Relaxed structures from a DFT study of a free-standing (001) film of 6 cation layers cut from β (C2/m) Ga2O3; indexed on a 12.2 × 3.0 × 5.8 Å cell, at +2% biaxial strain, bare

They can include metastable forms, forms that only their symmetry keeps from distorting, and reference structures, such as a clean host or a free molecule. Many lattices were held, and may come from another functional. Learned potentials proposed many of the starting structures, and made any amorphous part.

A bulk crystal (Ga2O3), relaxed in r2SCAN+rVV10 with the lattice of the film's plane held:
{"group": "C2/m", "cell": {"a": 12.491, "b": 3.103, "c": 5.752, "beta": 104.08}, "sites": [["Ga", "4i", 0.0871, 0, 0.79], ["Ga", "4i", 0.1589, 0.5, 0.3133], ["O", "4i", 0.0027, 0.5, 0.7413], ["O", "4i", 0.1615, 0, 0.1082], ["O", "4i", 0.1743, 0, 0.5654]]}

A film (12 Ga and 18 O atoms), relaxed in r2SCAN+rVV10:
30
Lattice="3.1029 0 0 1.5515 6.2457 0 0 0 31.2" pbc="T T F"
O 1.558 0.864 7.017
Ga 3.109 0.723 7.84
O 1.557 4.961 8.275
Ga 3.108 4.085 8.802
O 3.108 2.214 9.137
O 3.118 4.195 10.661
Ga 3.118 2.322 11.061
O 3.12 0.374 11.208
Ga 3.121 5.701 11.651
O 1.566 2.448 12.158
O 3.118 5.224 13.437
Ga 1.567 2.131 13.973
O 3.118 1.169 14.27
Ga 1.566 5.477 14.573
O 1.564 3.556 15.196
O 3.114 5.62 16.003
Ga 3.113 3.699 16.626
O 3.111 1.761 16.931
Ga 1.56 0.798 17.227
O 1.561 3.952 17.763
O 1.554 0.48 19.042
Ga 1.56 3.474 19.548
O 3.111 2.555 19.991
Ga 3.105 0.607 20.139
O 1.553 4.98 20.539
O 3.081 0.714 22.063
Ga 1.535 5.088 22.398
O 3.087 4.212 22.925
Ga 3.085 2.203 23.36
O 1.533 2.064 24.183

A film (12 Ga and 18 O atoms), relaxed in r2SCAN+rVV10:
30
Lattice="3.1029 0 0 1.5515 6.2457 0 0 0 29.9" pbc="T T F"
O 1.115 3.761 6.986
Ga 2.67 3.891 7.835
O 2.715 5.968 7.808
Ga 2.733 0.49 8.279
O 2.301 2.142 8.829
O 3.247 4.216 9.823
O 3.102 0.348 10.492
Ga 3.106 2.471 10.48
Ga 3.087 5.617 10.934
O 1.546 2.523 11.592
O 3.086 5.19 12.738
Ga 1.535 2.1 13.372
O 3.087 1.123 13.624
Ga 1.535 5.429 13.886
O 1.537 3.539 14.575
O 3.09 5.594 15.323
Ga 3.09 3.704 16.012
O 3.092 1.765 16.272
Ga 1.539 0.788 16.525
O 1.539 3.944 17.16
O 1.552 0.369 18.306
Ga 1.544 3.521 18.965
Ga 3.11 0.423 19.417
O 3.11 2.545 19.407
O 1.705 4.924 20.075
O 2.319 0.751 21.074
Ga 2.747 2.403 21.622
O 1.179 3.171 22.09
Ga 4.24 5.248 22.064
O 2.684 5.373 22.914
